Relaxed crystal structures

CoSc2ZrO6 (I4/mmm), relaxed in r2SCAN+U:
{"group": "I4/mmm", "cell": {"a": 4.129, "c": 18.292}, "sites": [["Co", "2a", 0, 0, 0], ["Sc", "4e", 0, 0, 0.2871], ["Zr", "2b", 0, 0, 0.5], ["O", "4c", 0, 0.5, 0], ["O", "4d", 0, 0.5, 0.25], ["O", "4e", 0, 0, 0.3893]]}

CoSc2ZrO6 (Ibca), relaxed in r2SCAN+U:
{"group": "Ibca", "cell": {"a": 9.848, "b": 9.795, "c": 9.907}, "sites": [["Zr", "8b", 0.25, 0.25, 0.25], ["Co", "8c", 0.9678, 0, 0.25], ["Sc", "8d", 0.25, 0.9648, 0], ["Sc", "8e", 0, 0.25, 0.9632], ["O", "16f", 0.3877, 0.1601, 0.3844], ["O", "16f", 0.3812, 0.3911, 0.1552], ["O", "16f", 0.1567, 0.3798, 0.3919]]}

CoSc2ZrO6 (R3), relaxed in r2SCAN+U:
{"group": "R3", "cell": {"a": 5.335, "c": 14.221}, "sites": [["Co", "3a", 0, 0, 0.36], ["Zr", "3a", 0, 0, 0.1463], ["Sc", "3a", 0, 0, 0.6475], ["Sc", "3a", 0, 0, 0.8596], ["O", "9b", 0.3014, -0.0006, 0.2507], ["O", "9b", 0.6981, -0.0071, 0.7526]]}

CoSc2ZrO6 (Pna21), relaxed in r2SCAN+U:
{"group": "Pna2_1", "cell": {"a": 5.371, "b": 9.11, "c": 9.993}, "sites": [["Sc", "4a", 0.6813, 0.8393, 0], ["Sc", "4a", 0.1912, 0.3525, 0.7696], ["Co", "4a", 0.8217, 0.6546, 0.701], ["Zr", "4a", 0.677, 0.457, 0.9955], ["O", "4a", 0.3401, 0.8433, 0.8999], ["O", "4a", 0.0221, 0.4876, 0.6253], ["O", "4a", 0.4845, 0.6692, 0.632], ["O", "4a", 0.516, 0.6716, 0.1212], ["O", "4a", 0.8522, 0.3264, 0.8643], ["O", "4a", 0.3503, 0.4974, 0.8951]]}

CoSc2ZrO6 (Pcca), relaxed in r2SCAN+U:
{"group": "Pcca", "cell": {"a": 9.847, "b": 9.833, "c": 9.842}, "sites": [["Co", "8f", 0.2494, 0.2495, 0.2491], ["Sc", "8f", 0.9643, 0.2501, -0.0013], ["Zr", "4d", 0.25, 0, 0.9634], ["Sc", "4e", 0.25, 0.5, 0.5353], ["Sc", "4c", 0, 0.9647, 0.25], ["Zr", "4c", 0, 0.4632, 0.25], ["O", "8f", 0.3933, 0.3815, 0.1542], ["O", "8f", 0.3807, 0.1505, 0.394], ["O", "8f", 0.1506, 0.3942, 0.3808], ["O", "8f", 0.894, 0.8811, 0.6512], ["O", "8f", 0.8818, 0.6515, 0.8946], ["O", "8f", 0.6535, 0.8943, 0.8811]]}

CoSc2ZrO6 (P1), relaxed in r2SCAN+U:
{"group": "P1", "cell": {"a": 8.914, "b": 8.586, "c": 6.187, "alpha": 93.08, "beta": 89.94, "gamma": 89.94}, "sites": [["Co", "1a", 0, 0, 0], ["Co", "1a", 0.5009, 0.5027, -0.0047], ["Co", "1a", -0.0017, 0.5052, 0.4988], ["Co", "1a", 0.5009, 0.006, 0.5005], ["Zr", "1a", 0.9072, 0.3409, 0.9347], ["Zr", "1a", 0.3459, 0.5971, 0.4256], ["Zr", "1a", 0.246, 0.1816, 0.2492], ["Zr", "1a", 0.7531, 0.8208, 0.7504], ["Sc", "1a", 0.4069, 0.8405, 0.937], ["Sc", "1a", 0.843, 0.0967, 0.4255], ["Sc", "1a", 0.7435, 0.6864, 0.242], ["Sc", "1a", 0.0914, 0.6684, 0.0578], ["Sc", "1a", 0.5908, 0.1661, 0.0626], ["Sc", "1a", 0.1518, 0.9102, 0.5739], ["Sc", "1a", 0.6527, 0.4087, 0.5667], ["Sc", "1a", 0.2565, 0.3212, 0.7575], ["O", "1a", 0.9118, 0.5091, 0.1786], ["O", "1a", 0.4114, 0.0114, 0.1831], ["O", "1a", 0.0852, 0.4931, 0.8165], ["O", "1a", 0.5858, 0.9938, 0.8169], ["O", "1a", 0.8808, 0.3068, 0.594], ["O", "1a", 0.381, 0.8036, 0.5908], ["O", "1a", 0.1212, 0.6996, 0.4043], ["O", "1a", 0.6199, 0.2009, 0.4025], ["O", "1a", 0.2072, 0.3912, 0.418], ["O", "1a", 0.7065, 0.8905, 0.421], ["O", "1a", 0.7922, 0.616, 0.5776], ["O", "1a", 0.2916, 0.1163, 0.5769], ["O", "1a", 0.108, 0.2137, 0.9737], ["O", "1a", 0.6078, 0.7126, 0.9641], ["O", "1a", 0.8895, 0.7908, 0.0236], ["O", "1a", 0.3899, 0.2936, 0.0345], ["O", "1a", 0.8267, 0.1475, 0.0967], ["O", "1a", 0.3249, 0.6445, 0.0989], ["O", "1a", 0.1749, 0.8605, 0.8976], ["O", "1a", 0.6749, 0.3595, 0.8968], ["O", "1a", 0.0662, 0.0372, 0.3164], ["O", "1a", 0.5642, 0.5397, 0.3166], ["O", "1a", 0.9312, 0.9706, 0.6822], ["O", "1a", 0.4323, 0.4687, 0.678]]}

CoSc2ZrO6 (P-1), relaxed in r2SCAN+U:
{"group": "P-1", "cell": {"a": 6.185, "b": 6.211, "c": 6.176, "alpha": 92.04, "beta": 92.27, "gamma": 91.82}, "sites": [["Co", "1a", 0, 0, 0], ["Co", "1h", 0.5, 0.5, 0.5], ["Zr", "2i", 0.2461, 0.4228, 0.9325], ["Sc", "2i", 0.9368, 0.2412, 0.4334], ["Sc", "2i", 0.4262, 0.9453, 0.2519], ["O", "2i", 0.4187, 0.5956, 0.1745], ["O", "2i", 0.1841, 0.4212, 0.5971], ["O", "2i", 0.5931, 0.1859, 0.4239], ["O", "2i", 0.3176, 0.1026, 0.9654], ["O", "2i", 0.9742, 0.3225, 0.1028], ["O", "2i", 0.098, 0.9686, 0.3151]]}
